Relaxed structures from a DFT study of an O vacancy in amorphous In-Zn oxide (In:Zn = 1:1)

They can include metastable forms and reference structures, such as a clean host or a free molecule. Learned potentials proposed many of the starting structures, and made any amorphous part.

A periodic cell (In36O89Zn36, charge +2), relaxed in r2SCAN:
161
Lattice="12.7732 0 0 0 12.7732 0 0 0 12.7732" pbc="T T T"
O 11.078 9.793 0.107
O 7.083 0.829 0.285
O 8.928 5.169 0.266
O 5.125 8.763 0.276
O 1.91 0.248 0.422
O 4.229 3.01 0.404
Zn 9.87 6.853 0.353
Zn 6.523 11.744 0.421
Zn 3.454 11.835 0.39
O 0.954 7.769 0.602
In 0.06 11.845 0.624
Zn 1.908 9.412 0.653
O 3.159 5.728 1.045
O 8.35 8.017 1.049
Zn 5.679 1.855 1.113
Zn 12.748 2.337 1.133
O 6.181 5.632 1.129
In 9.266 9.959 1.119
Zn 8.902 0.961 1.181
Zn 12.084 8.632 1.415
O 11.536 3.788 1.565
O 4.443 0.4 1.742
O 3.183 10.392 1.682
O 12.142 0.617 1.831
O 8.985 2.815 1.808
O 1.673 3.164 1.802
Zn 4.711 4.504 1.801
O 9.168 11.962 1.807
Zn 7.665 4.343 1.875
O 11.068 7.038 1.891
O 0.433 10.256 1.906
Zn 2.019 6.928 2.042
In 2.613 1.297 2.151
Zn 7.055 7.023 2.246
In 4.978 9.546 2.307
O 6.453 11.1 2.368
Zn 12.04 5.414 2.49
O 6.111 3.138 2.56
O 5.536 7.812 3.186
O 0.943 5.899 3.327
O 9.463 9.443 3.335
Zn 5.077 12.241 3.307
O 8.176 5.878 3.401
In 10.195 3.149 3.486
O 2.355 8.261 3.549
In 2.002 10.519 3.487
In 8.385 11.329 3.595
O 1.763 12.741 3.627
In 2.026 4.133 3.67
O 4.02 4.843 3.707
In 9.975 7.112 3.712
In 12.375 0.087 3.873
O 3.034 2.273 4.069
O 10.91 5.007 4.127
O 4.104 10.654 4.075
In 5.066 2.77 4.282
O 11.793 8.145 4.324
In 4.191 6.837 4.404
O 10.389 12.023 4.454
O 11.612 1.939 4.559
O 0.192 10.919 4.741
O 5.051 0.642 4.825
O 8.861 2.163 4.832
In 11.037 10.002 4.76
In 0.869 7.468 4.954
Zn 7.78 5.822 5.354
O 7.457 11.168 5.392
Zn 10.038 0.84 5.582
In 2.606 0.853 5.579
O 1.332 3.958 5.601
O 5.843 6.343 5.686
O 9.501 6.749 5.778
Zn 4.339 10.869 5.926
O 2.789 6.89 5.993
Zn 6.383 12.629 5.981
Zn 7.729 2.945 6.111
Zn 10.928 5.391 6.104
O 5.584 3.149 6.193
In 12.547 2.849 6.327
O 0.602 0.941 6.444
O 2.611 11.675 6.428
O 12.656 6.338 6.609
Zn 0.833 10.932 6.588
O 10.226 9.736 6.733
Zn 6.039 7.852 6.84
O 1.014 8.96 6.759
Zn 8.264 10.161 6.815
O 4.796 9.288 6.943
O 7.688 4.665 6.963
O 7.247 1.224 7.059
O 10.868 3.727 7.146
In 1.696 5.302 7.165
In 5.451 4.948 7.298
Zn 9.613 7.831 7.349
O 10.399 0.113 7.393
O 3.382 1.494 7.547
O 5.112 12.075 7.518
O 7.726 8.371 7.614
In 2.944 8.541 7.6
In 5.425 1.775 7.984
Zn 12.408 0.528 8.079
O 3.452 4.649 8.107
Zn 10.88 10.968 8.079
In 12.698 7.83 8.179
Zn 3.203 12.252 8.211
O 0.065 11.385 8.331
In 8.577 0.415 8.386
O 0.825 3.605 8.361
Zn 5.754 10.505 8.404
O 7.743 11.21 8.366
O 5.34 6.784 8.53
Zn 2.631 2.859 8.71
O 1.874 6.964 8.676
O 10.784 7.471 8.836
Zn 10.448 3.046 8.91
Zn 7.798 4.144 8.911
O 5.857 3.648 8.97
O 3.052 10.04 9.111
O 8.658 2.408 9.28
O 11.742 1.601 9.536
In 7.16 7.54 9.566
In 3.615 6.122 9.675
O 8.343 5.725 9.858
O 6.055 9.526 10.007
O 10.424 10.845 9.965
O 2.549 12.623 10.012
O 5.748 1.221 10.11
In 1.22 10.82 10.102
Zn 10.236 6.034 10.208
O 0.182 8.838 10.154
In 0.089 3.622 10.326
In 8.164 10.603 10.355
O 8.683 12.7 10.451
O 2.973 2.588 10.621
O 10.854 4.161 10.621
O 8.725 8.6 10.633
Zn 4.384 0.047 10.658
In 10.814 0.166 10.837
In 10.85 8.942 10.84
In 5.028 3.179 10.981
O 1.261 5.22 11.136
In 4.177 9.586 11.092
In 7.781 1.655 11.203
O 3.212 7.632 11.168
O 4.178 5.049 11.319
Zn 1.721 1.075 11.363
O 6.432 6.956 11.449
In 0.977 7.243 11.352
O 12.685 12.188 11.37
O 11.194 7.016 11.637
O 6.958 3.455 11.757
Zn 7.443 5.331 11.775
O 2.297 10.38 11.848
O 4.922 11.521 11.938
O 0.646 2.599 12.055
O 9.874 1.565 12.21
Zn 7.082 8.57 12.385
O 7.763 10.457 12.434
In 2.447 4.02 12.508
In 4.671 6.691 12.64
In 10.19 3.579 12.73

A periodic cell (In36O89Zn36, charge +2), relaxed in HSE06:
161
Lattice="12.7732 0 0 0 12.7732 0 0 0 12.7732" pbc="T T T"
O 11.024 9.757 0.098
O 7.069 0.842 0.275
O 8.91 5.143 0.288
O 5.107 8.755 0.28
O 1.933 0.268 0.412
O 4.254 3.046 0.365
Zn 9.817 6.856 0.389
Zn 6.537 11.745 0.426
Zn 3.473 11.849 0.414
O 0.972 7.779 0.561
In 0.107 11.884 0.619
Zn 1.894 9.441 0.662
O 3.167 5.747 1.019
Zn 5.658 1.865 1.113
Zn 0.006 2.369 1.119
O 6.172 5.643 1.143
O 8.31 8.041 1.065
In 9.246 9.96 1.116
Zn 8.882 0.968 1.182
Zn 12.073 8.609 1.327
O 11.54 3.785 1.544
O 3.179 10.405 1.689
O 4.42 0.427 1.766
O 12.173 0.632 1.817
O 8.996 2.811 1.844
O 1.705 3.147 1.831
Zn 4.709 4.511 1.806
O 9.114 11.954 1.809
Zn 7.666 4.348 1.886
O 11.055 7.039 1.912
O 0.421 10.278 1.871
Zn 1.993 6.915 2.027
In 2.586 1.276 2.19
Zn 7.032 7.033 2.268
In 4.955 9.536 2.308
O 6.427 11.074 2.363
Zn 12.021 5.407 2.491
O 6.094 3.138 2.571
O 5.484 7.809 3.194
O 0.94 5.877 3.32
O 9.462 9.447 3.337
Zn 5.059 12.219 3.305
O 8.179 5.91 3.412
In 10.202 3.126 3.509
O 2.281 8.281 3.529
In 1.978 10.507 3.48
In 8.376 11.303 3.593
O 1.734 12.732 3.637
In 2.023 4.121 3.688
O 3.997 4.836 3.705
In 9.982 7.104 3.729
In 12.354 0.067 3.838
O 3.024 2.254 4.109
O 10.903 4.98 4.133
O 4.072 10.643 4.075
In 5.058 2.728 4.277
In 4.189 6.807 4.419
O 11.768 8.129 4.38
O 10.395 12.01 4.431
O 11.63 1.915 4.557
O 0.176 10.913 4.733
O 5.089 0.631 4.806
In 11.029 9.995 4.758
O 8.886 2.152 4.853
In 0.858 7.458 4.944
Zn 7.788 5.833 5.364
O 7.468 11.175 5.385
Zn 10.051 0.809 5.582
In 2.572 0.857 5.609
O 1.321 3.963 5.609
O 5.839 6.341 5.688
O 9.512 6.741 5.789
Zn 4.311 10.859 5.927
O 2.77 6.896 5.967
Zn 6.39 12.627 5.991
Zn 7.725 2.917 6.114
Zn 10.939 5.389 6.116
O 5.591 3.135 6.171
In 12.543 2.852 6.317
O 2.59 11.688 6.427
O 0.613 0.982 6.5
O 12.678 6.335 6.619
Zn 0.824 10.918 6.586
O 10.222 9.752 6.728
O 1 8.95 6.774
Zn 8.265 10.173 6.82
O 7.685 4.646 6.949
Zn 6.027 7.847 6.854
O 4.76 9.264 6.939
O 7.236 1.215 7.086
O 10.9 3.723 7.164
In 1.704 5.307 7.162
In 5.474 4.928 7.27
Zn 9.615 7.851 7.346
O 10.386 0.106 7.403
O 5.103 12.043 7.497
O 3.4 1.494 7.55
O 7.719 8.38 7.608
In 2.915 8.561 7.601
In 5.426 1.782 7.983
Zn 12.409 0.517 8.107
O 3.472 4.671 8.068
Zn 10.876 10.968 8.094
In 12.708 7.81 8.188
Zn 3.204 12.238 8.213
O 0.065 11.375 8.338
In 8.58 0.419 8.396
O 0.843 3.645 8.403
Zn 5.758 10.488 8.393
O 7.744 11.22 8.376
O 5.397 6.753 8.523
Zn 2.641 2.877 8.695
O 1.909 6.971 8.68
O 10.8 7.465 8.821
Zn 10.477 3.022 8.934
O 5.848 3.644 8.949
Zn 7.795 4.134 8.904
O 3.029 10.057 9.101
O 8.67 2.404 9.276
O 11.74 1.577 9.563
In 3.686 6.126 9.631
In 7.174 7.542 9.567
O 8.335 5.72 9.845
O 6.036 9.526 10.008
O 10.421 10.828 9.977
O 2.56 12.626 10.022
O 5.758 1.227 10.096
In 1.216 10.827 10.107
Zn 10.223 6.029 10.213
O 0.189 8.812 10.161
In 8.179 10.609 10.349
In 0.109 3.689 10.352
O 8.697 12.705 10.451
O 3.014 2.605 10.6
O 10.873 4.155 10.637
O 8.71 8.617 10.595
Zn 4.404 0.054 10.656
In 10.838 8.921 10.843
In 10.811 0.163 10.852
In 5.044 3.195 10.967
O 3.281 7.639 11.118
In 4.188 9.605 11.096
In 7.784 1.651 11.197
O 1.262 5.261 11.179
O 4.192 5.067 11.288
In 1.132 7.296 11.311
Zn 1.783 1.121 11.358
O 6.448 6.959 11.448
O 12.654 12.146 11.383
O 6.971 3.454 11.709
O 11.072 7.023 11.658
Zn 7.463 5.329 11.757
O 2.3 10.35 11.826
O 4.916 11.531 11.947
O 0.702 2.639 12.045
O 9.864 1.573 12.215
Zn 7.067 8.586 12.379
O 7.766 10.464 12.416
In 2.481 4.049 12.494
In 4.697 6.686 12.63
In 10.182 3.577 12.744

A periodic cell (In36O89Zn36), relaxed in r2SCAN:
161
Lattice="12.7732 0 0 0 12.7732 0 0 0 12.7732" pbc="T T T"
O 10.908 9.527 0.039
O 8.958 5.31 0.19
O 5.135 8.777 0.231
O 1.884 0.242 0.283
Zn 3.434 11.856 0.339
O 7.145 0.907 0.44
O 4.221 3.026 0.428
Zn 9.913 6.978 0.377
Zn 1.729 9.576 0.384
In 12.626 12.103 0.441
Zn 6.603 11.813 0.51
O 0.927 7.848 0.594
Zn 0.014 2.493 1.081
O 11.884 4.163 1.055
O 6.144 5.639 1.143
O 3.146 5.802 1.119
O 8.282 8.025 1.052
In 9.229 9.944 1.136
Zn 5.613 1.824 1.192
Zn 9.029 1.09 1.254
Zn 7.524 4.142 1.412
Zn 12.069 8.71 1.42
O 3.093 10.326 1.507
O 4.362 0.388 1.733
O 0.327 10.436 1.682
O 9.225 12.023 1.707
O 1.714 3.231 1.842
O 12.301 0.82 1.863
O 9.12 2.96 1.871
Zn 4.702 4.569 1.926
O 11.057 7.125 1.948
In 2.522 1.3 2.112
Zn 1.968 7.016 2.073
In 4.904 9.564 2.241
Zn 7.021 6.996 2.29
O 6.451 11.129 2.435
Zn 11.985 5.433 2.47
O 6.082 3.131 2.589
O 5.395 7.788 3.091
O 0.896 5.889 3.32
O 9.425 9.549 3.328
In 1.894 10.509 3.307
Zn 5.022 12.282 3.325
O 2.173 8.339 3.539
In 8.409 11.446 3.498
O 8.154 6.124 3.561
O 1.769 12.74 3.607
In 10.034 3.158 3.74
In 2.014 4.164 3.766
O 4.017 4.873 3.784
In 9.955 7.152 3.788
In 12.405 0.18 3.891
O 3.988 10.707 3.889
O 3.036 2.271 4.031
O 10.86 5.021 4.105
In 5.034 2.83 4.349
O 10.529 12.099 4.333
O 11.705 8.189 4.426
O 11.696 2.074 4.45
In 4.188 6.93 4.547
O 0.221 10.896 4.674
In 11.007 10.086 4.781
O 5.027 0.657 4.864
In 0.788 7.421 4.947
O 8.757 2.092 4.962
O 8.069 11.895 5.427
In 2.674 0.793 5.524
Zn 7.775 5.886 5.459
O 1.256 3.805 5.64
Zn 9.637 0.491 5.654
O 5.862 6.337 5.764
Zn 4.255 10.545 5.764
O 2.566 6.574 5.878
O 9.534 6.735 5.897
O 4.315 8.618 6.039
Zn 6.35 12.623 6.003
Zn 7.58 2.877 6.214
Zn 10.887 5.339 6.158
In 12.479 2.64 6.331
O 5.535 3.181 6.275
O 0.65 0.799 6.485
Zn 0.943 10.874 6.48
O 2.767 11.633 6.486
O 12.575 6.269 6.634
O 5.96 10.774 6.611
O 1.019 8.874 6.718
O 10.038 9.869 6.689
Zn 5.966 8.028 6.791
Zn 8.026 10.387 6.798
O 7.689 4.639 6.99
O 7.088 1.195 7.248
O 10.894 3.658 7.16
In 1.588 5.162 7.178
Zn 9.54 8.006 7.313
O 3.402 1.537 7.42
In 5.414 5.001 7.364
O 10.282 0.185 7.463
In 2.929 8.26 7.509
O 7.627 8.449 7.594
Zn 10.781 11.109 8.044
In 12.648 7.797 8.125
In 5.359 1.824 8.246
O 3.41 4.63 8.159
O 12.761 11.165 8.163
Zn 3.053 12.473 8.263
Zn 0.116 0.415 8.39
O 0.838 3.47 8.421
O 5.129 6.913 8.514
Zn 5.794 10.786 8.526
O 7.815 11.317 8.537
In 8.551 0.523 8.559
Zn 2.667 2.825 8.684
O 1.763 6.847 8.66
O 10.719 7.559 8.814
O 4.874 12.465 8.836
Zn 10.55 2.905 8.903
Zn 7.843 4.175 8.887
O 3.142 9.777 8.974
O 5.872 3.764 9.079
O 8.723 2.507 9.384
In 7.057 7.645 9.519
O 11.814 1.5 9.657
In 3.471 6.083 9.748
O 1.668 12.692 9.655
O 8.324 5.808 9.805
In 1.319 10.551 9.759
O 6.024 9.568 10
O 10.513 10.834 9.99
Zn 10.24 6.027 10.102
O 0.171 8.762 10.122
O 6.161 1.469 10.37
O 3.434 2.147 10.355
In 0.124 3.57 10.372
In 8.302 10.678 10.447
O 10.912 4.189 10.524
O 8.841 0.002 10.628
O 8.667 8.615 10.641
In 10.814 8.878 10.749
Zn 5.058 12.77 10.705
In 4.185 9.531 11.049
In 10.945 0.117 11.086
O 1.325 5.2 11.111
Zn 2.037 1.074 11.243
In 5.139 3.225 11.151
O 3.15 7.614 11.226
In 7.975 1.797 11.383
O 4.109 5.008 11.38
O 6.366 6.967 11.392
In 0.785 7.153 11.41
O 11.256 6.943 11.566
O 2.317 10.489 11.599
Zn 7.52 5.45 11.652
O 0.958 2.602 11.999
O 4.983 11.505 12.036
O 7.066 3.582 12.085
O 9.953 1.76 12.304
Zn 7.076 8.579 12.356
O 7.746 10.484 12.466
In 10.274 3.785 12.657
In 2.436 4.133 12.679
In 4.652 6.707 12.66

A periodic cell (In36O89Zn36), relaxed in HSE06:
161
Lattice="12.7732 0 0 0 12.7732 0 0 0 12.7732" pbc="T T T"
O 10.877 9.503 0.039
O 8.978 5.308 0.19
O 5.111 8.767 0.243
O 1.891 0.249 0.271
O 7.117 0.913 0.426
O 4.247 3.06 0.377
Zn 9.907 6.993 0.39
Zn 1.727 9.599 0.394
Zn 3.441 11.865 0.361
In 12.646 12.129 0.43
Zn 6.599 11.809 0.509
O 0.934 7.861 0.575
O 8.267 8.047 1.049
Zn 0.05 2.514 1.056
O 11.852 4.134 1.079
O 6.15 5.643 1.148
O 3.16 5.813 1.099
In 9.218 9.952 1.13
Zn 5.578 1.827 1.183
Zn 8.982 1.095 1.253
Zn 7.513 4.127 1.398
Zn 12.069 8.708 1.391
O 3.087 10.339 1.522
O 0.318 10.46 1.657
O 9.167 12.021 1.715
O 4.321 0.414 1.756
O 1.752 3.226 1.839
O 12.377 0.83 1.863
O 9.099 2.953 1.897
Zn 4.706 4.581 1.93
O 11.053 7.128 1.963
In 2.469 1.274 2.141
Zn 1.956 7.01 2.062
Zn 7.011 7.011 2.296
In 4.876 9.548 2.25
O 6.416 11.109 2.431
Zn 11.97 5.429 2.472
O 6.047 3.121 2.592
O 5.354 7.779 3.102
O 0.895 5.874 3.307
O 9.418 9.566 3.316
In 1.868 10.507 3.307
Zn 4.98 12.261 3.32
O 2.08 8.366 3.509
In 8.375 11.418 3.492
O 8.148 6.185 3.588
O 1.753 12.726 3.632
In 10.042 3.138 3.74
In 2.014 4.161 3.764
O 4.003 4.864 3.786
In 9.963 7.135 3.805
In 12.387 0.167 3.872
O 3.963 10.681 3.897
O 3.008 2.258 4.054
O 10.843 5.002 4.106
In 5.007 2.801 4.34
O 10.524 12.095 4.318
O 11.711 2.062 4.435
O 11.676 8.188 4.453
In 4.211 6.896 4.578
O 0.194 10.899 4.671
In 10.986 10.089 4.776
O 5.016 0.64 4.857
In 0.765 7.419 4.927
O 8.78 2.093 4.972
O 8.051 11.878 5.407
In 2.673 0.784 5.542
Zn 7.787 5.899 5.482
Zn 9.62 0.464 5.647
O 1.249 3.829 5.633
O 5.863 6.322 5.782
O 2.545 6.594 5.841
Zn 4.261 10.53 5.766
O 9.551 6.722 5.915
Zn 6.344 12.619 6.005
O 4.311 8.6 6.071
Zn 7.576 2.857 6.209
O 5.551 3.171 6.237
Zn 10.903 5.33 6.168
In 12.493 2.643 6.3
O 0.674 0.833 6.518
Zn 0.926 10.885 6.476
O 2.759 11.629 6.484
O 12.595 6.266 6.634
O 5.952 10.779 6.628
O 0.975 8.876 6.711
O 10.034 9.879 6.684
Zn 5.948 7.99 6.849
Zn 8.015 10.387 6.815
O 7.692 4.619 6.989
O 10.941 3.646 7.169
In 1.609 5.173 7.165
O 7.082 1.182 7.26
Zn 9.543 8.015 7.313
O 3.428 1.536 7.421
In 5.445 4.963 7.354
O 10.251 0.174 7.463
In 2.87 8.303 7.474
O 7.628 8.448 7.606
Zn 10.786 11.115 8.048
O 3.436 4.657 8.128
In 12.653 7.775 8.124
O 12.766 11.176 8.171
In 5.369 1.798 8.264
Zn 3.067 12.467 8.262
Zn 0.144 0.421 8.411
O 0.878 3.512 8.453
O 5.223 6.859 8.533
Zn 5.807 10.786 8.548
In 8.546 0.523 8.565
O 1.796 6.855 8.636
O 7.817 11.317 8.565
Zn 2.699 2.846 8.672
O 10.736 7.555 8.808
Zn 10.575 2.885 8.911
Zn 7.853 4.172 8.889
O 4.879 12.46 8.852
O 3.113 9.775 8.954
O 5.878 3.733 9.061
O 8.738 2.501 9.379
In 7.082 7.647 9.537
O 11.825 1.49 9.67
In 3.532 6.12 9.704
O 1.685 12.676 9.661
O 8.336 5.804 9.813
In 1.317 10.546 9.755
O 5.99 9.538 10.005
O 10.529 10.825 10.001
Zn 10.251 6.027 10.113
O 0.181 8.749 10.111
O 3.471 2.131 10.337
O 6.174 1.472 10.375
In 0.146 3.617 10.379
O 10.934 4.185 10.534
In 8.349 10.688 10.454
O 8.865 0.011 10.625
O 8.68 8.63 10.623
Zn 5.043 0.021 10.715
In 10.823 8.871 10.745
In 10.95 0.138 11.096
In 5.153 3.241 11.131
In 4.176 9.53 11.053
Zn 2.046 1.089 11.229
O 1.308 5.222 11.16
O 3.175 7.61 11.196
O 4.115 5.021 11.334
In 7.974 1.796 11.377
O 6.384 6.977 11.406
In 0.809 7.172 11.405
O 11.261 6.956 11.564
O 2.314 10.463 11.583
Zn 7.538 5.458 11.66
O 0.989 2.628 11.98
O 4.97 11.518 12.04
O 7.078 3.585 12.065
O 9.931 1.774 12.312
Zn 7.054 8.603 12.361
O 7.751 10.496 12.449
In 4.663 6.7 12.64
In 10.272 3.784 12.654
In 2.466 4.146 12.666

A periodic cell (In36O89Zn36), relaxed in r2SCAN:
161
Lattice="12.7732 0 0 0 12.7732 0 0 0 12.7732" pbc="T T T"
O 10.809 9.559 0.15
O 8.989 5.28 0.184
O 5.107 8.803 0.153
O 1.946 0.293 0.362
O 7.121 0.88 0.363
O 4.219 3.03 0.401
Zn 9.856 6.997 0.409
Zn 3.471 11.839 0.356
Zn 6.489 11.801 0.384
Zn 1.823 9.453 0.461
O 0.917 7.789 0.606
In 0.107 11.988 0.7
Zn 5.625 1.831 1.135
Zn 0.044 2.421 1.116
O 6.14 5.642 1.123
O 3.156 5.809 1.091
O 8.248 8.048 1.101
Zn 8.957 0.996 1.234
In 9.111 10.015 1.28
Zn 7.472 4.128 1.363
Zn 12.033 8.672 1.408
O 11.602 3.861 1.507
O 3.103 10.339 1.553
O 4.415 0.388 1.728
O 8.998 2.89 1.772
O 1.711 3.235 1.847
O 0.38 10.284 1.826
O 12.245 0.746 1.912
Zn 4.693 4.606 1.934
O 9.223 12.032 1.892
O 11.033 7.091 1.962
In 2.621 1.334 2.144
Zn 1.993 7.004 2.092
In 4.935 9.54 2.194
O 6.396 11.06 2.234
Zn 6.994 6.984 2.308
O 6.05 3.139 2.547
Zn 11.99 5.462 2.517
O 5.347 7.756 3.071
O 0.908 5.899 3.325
Zn 5.151 12.231 3.271
O 9.379 9.601 3.445
In 1.972 10.477 3.402
In 10.126 3.209 3.517
O 8.148 6.141 3.572
O 2.247 8.291 3.597
O 1.803 12.732 3.593
In 2.037 4.178 3.768
O 4.014 4.899 3.791
In 9.933 7.19 3.807
In 8.402 11.642 3.773
O 4.06 10.687 3.898
In 12.456 0.152 3.979
O 3.038 2.279 4.064
O 10.861 5.04 4.138
In 5.056 2.792 4.311
O 11.718 8.188 4.421
O 10.531 12.125 4.527
O 11.585 1.992 4.581
In 4.138 6.989 4.57
O 0.242 10.896 4.709
O 5.077 0.628 4.819
O 8.827 2.212 4.846
In 11.013 10.083 4.786
In 0.777 7.414 4.984
In 2.754 0.737 5.526
Zn 7.761 5.907 5.458
Zn 10.024 0.916 5.644
O 1.243 3.886 5.632
Zn 6.714 12.602 5.603
Zn 4.419 10.578 5.746
O 5.821 6.334 5.753
O 2.556 6.633 5.93
O 9.535 6.736 5.904
Zn 7.638 2.926 6.115
Zn 10.887 5.329 6.149
O 5.572 3.16 6.225
O 4.316 8.687 6.19
O 0.677 0.797 6.422
In 12.556 2.681 6.38
O 6.208 10.843 6.443
O 2.802 11.557 6.429
Zn 0.919 10.91 6.544
O 12.567 6.279 6.689
O 0.929 8.906 6.737
O 9.98 9.857 6.677
Zn 8.039 10.203 6.831
Zn 5.922 7.939 6.883
O 7.163 1.137 7.027
O 7.687 4.647 6.969
O 10.927 3.662 7.174
In 1.606 5.204 7.211
In 5.401 4.963 7.327
O 10.271 0.237 7.44
O 3.415 1.499 7.403
Zn 9.558 7.941 7.36
O 7.63 8.358 7.61
In 2.828 8.456 7.579
Zn 10.745 11.133 7.997
In 5.419 1.747 8.061
O 3.406 4.611 8.169
In 12.618 7.821 8.181
O 12.706 11.239 8.198
Zn 3.081 12.212 8.274
Zn 0.187 0.467 8.357
O 0.889 3.455 8.427
Zn 5.89 10.848 8.422
In 8.499 0.524 8.473
O 5.211 6.839 8.546
O 7.869 11.282 8.474
Zn 2.716 2.751 8.696
O 1.777 6.911 8.692
O 4.921 12.454 8.73
Zn 10.521 2.949 8.903
Zn 7.822 4.173 8.865
O 10.701 7.551 8.872
O 5.863 3.705 8.996
O 2.96 10 9.025
O 8.708 2.494 9.34
In 7.069 7.614 9.547
O 11.831 1.566 9.586
O 1.727 12.766 9.596
In 3.517 6.113 9.707
O 8.337 5.777 9.811
O 5.982 9.564 9.881
O 10.405 10.806 9.93
In 1.046 10.761 10.046
Zn 10.236 6.029 10.192
O 0.123 8.799 10.171
O 6.164 1.463 10.267
O 3.452 2.026 10.415
In 0.107 3.557 10.36
In 8.239 10.655 10.422
O 8.755 12.766 10.539
Zn 4.763 0.217 10.599
O 10.897 4.167 10.61
O 8.634 8.594 10.683
In 10.833 0.147 10.84
In 10.781 8.924 10.847
In 4.142 9.623 10.971
In 5.15 3.224 11.071
O 1.268 5.185 11.157
O 3.15 7.637 11.176
Zn 1.916 1.035 11.273
In 7.94 1.769 11.339
O 4.098 4.997 11.335
O 6.385 6.952 11.414
In 0.822 7.179 11.382
O 12.502 11.94 11.489
O 11.239 6.975 11.62
Zn 7.543 5.437 11.656
O 2.3 10.479 11.711
O 4.903 11.604 11.867
O 0.895 2.601 12.033
O 7.059 3.569 12.039
O 9.985 1.634 12.264
Zn 7.082 8.591 12.369
O 7.742 10.508 12.445
In 4.647 6.725 12.623
In 10.245 3.679 12.724
In 2.453 4.123 12.662

A periodic cell (In36O89Zn36), relaxed in HSE06:
161
Lattice="12.7732 0 0 0 12.7732 0 0 0 12.7732" pbc="T T T"
O 10.756 9.495 0.143
O 8.999 5.289 0.186
O 5.07 8.787 0.172
O 1.962 0.312 0.357
O 7.125 0.892 0.364
O 4.257 3.065 0.357
Zn 9.85 7.024 0.419
Zn 6.496 11.805 0.393
Zn 3.481 11.851 0.375
Zn 1.814 9.474 0.474
O 0.913 7.806 0.595
In 0.145 12.021 0.689
Zn 5.615 1.837 1.133
Zn 0.08 2.452 1.088
O 6.148 5.647 1.126
O 3.161 5.813 1.066
O 8.221 8.069 1.108
Zn 8.959 1.014 1.234
O 11.707 3.948 1.321
In 9.098 10.017 1.281
Zn 7.491 4.126 1.363
Zn 12.026 8.679 1.391
O 3.091 10.359 1.566
O 4.395 0.417 1.746
O 9.054 2.908 1.808
O 1.759 3.218 1.85
O 0.36 10.316 1.803
O 12.283 0.77 1.895
Zn 4.707 4.598 1.918
O 9.184 12.031 1.887
O 11.023 7.102 1.981
Zn 1.973 6.987 2.078
In 2.595 1.313 2.182
In 4.9 9.528 2.205
O 6.348 11.042 2.223
Zn 6.982 6.996 2.32
Zn 11.974 5.447 2.485
O 6.056 3.127 2.557
O 5.318 7.76 3.093
O 0.898 5.874 3.307
Zn 5.118 12.213 3.269
O 9.382 9.62 3.439
In 1.944 10.474 3.401
In 10.073 3.189 3.6
O 8.143 6.18 3.597
O 2.173 8.315 3.559
O 1.775 12.726 3.61
In 2.044 4.178 3.765
O 4.015 4.875 3.77
In 9.941 7.171 3.819
In 8.403 11.632 3.775
In 12.432 0.144 3.945
O 4.027 10.669 3.907
O 3.027 2.264 4.09
O 10.855 5.008 4.118
In 5.044 2.764 4.302
O 11.695 8.18 4.459
O 10.533 12.116 4.51
O 11.574 1.97 4.583
In 4.157 6.942 4.58
O 0.217 10.897 4.703
O 5.072 0.615 4.814
In 10.997 10.077 4.789
O 8.809 2.18 4.889
In 0.771 7.41 4.955
In 2.748 0.733 5.55
Zn 7.764 5.918 5.482
O 1.237 3.886 5.618
Zn 6.696 12.588 5.62
Zn 10.02 0.873 5.659
Zn 4.414 10.555 5.747
O 5.815 6.322 5.771
O 2.536 6.601 5.841
O 9.552 6.716 5.912
Zn 7.609 2.899 6.146
Zn 10.916 5.326 6.149
O 5.569 3.15 6.202
O 4.291 8.667 6.231
In 12.567 2.679 6.358
O 2.792 11.557 6.437
O 0.691 0.821 6.454
O 6.193 10.833 6.47
Zn 0.903 10.917 6.538
O 12.593 6.273 6.684
O 0.917 8.904 6.734
O 9.974 9.865 6.678
Zn 5.896 7.912 6.925
Zn 8.025 10.195 6.869
O 7.678 4.632 6.974
O 7.141 1.117 7.06
O 10.952 3.645 7.159
In 1.631 5.21 7.177
In 5.416 4.934 7.325
O 3.425 1.503 7.404
Zn 9.558 7.944 7.353
O 10.239 0.222 7.46
O 7.625 8.345 7.618
In 2.796 8.523 7.593
Zn 10.749 11.132 8.009
In 5.407 1.728 8.076
O 3.419 4.633 8.143
In 12.636 7.799 8.172
O 12.712 11.247 8.206
Zn 3.079 12.185 8.293
Zn 0.212 0.472 8.378
O 0.908 3.489 8.439
In 8.484 0.52 8.493
Zn 5.886 10.845 8.456
O 7.857 11.28 8.518
O 5.262 6.788 8.566
O 1.819 6.929 8.641
Zn 2.729 2.773 8.682
O 4.914 12.454 8.746
O 10.726 7.543 8.849
Zn 10.54 2.936 8.895
Zn 7.822 4.17 8.875
O 5.861 3.672 8.983
O 2.933 10.032 9.035
O 8.722 2.489 9.334
O 11.845 1.567 9.595
In 7.073 7.618 9.562
O 1.731 12.757 9.621
In 3.536 6.13 9.682
O 8.335 5.776 9.82
O 5.925 9.525 9.88
O 10.422 10.792 9.94
In 1.029 10.765 10.059
Zn 10.24 6.032 10.177
O 0.134 8.784 10.16
O 6.187 1.46 10.277
O 3.49 2.032 10.392
In 0.13 3.602 10.358
In 8.293 10.663 10.44
O 8.79 0.002 10.547
Zn 4.789 0.217 10.608
O 10.922 4.172 10.58
O 8.641 8.606 10.656
In 10.847 0.181 10.846
In 10.786 8.908 10.832
In 4.123 9.619 10.986
In 5.168 3.233 11.059
O 1.278 5.214 11.161
O 3.158 7.635 11.152
Zn 1.957 1.065 11.262
In 7.948 1.771 11.341
O 4.109 5.006 11.299
O 6.394 6.968 11.429
In 0.817 7.186 11.392
O 12.465 11.925 11.508
O 11.242 6.978 11.605
Zn 7.549 5.451 11.668
O 2.286 10.469 11.707
O 4.895 11.605 11.88
O 0.949 2.632 11.997
O 7.077 3.571 12.026
O 9.977 1.669 12.26
Zn 7.05 8.613 12.383
O 7.742 10.512 12.435
In 2.48 4.134 12.646
In 4.649 6.717 12.603
In 10.255 3.707 12.694
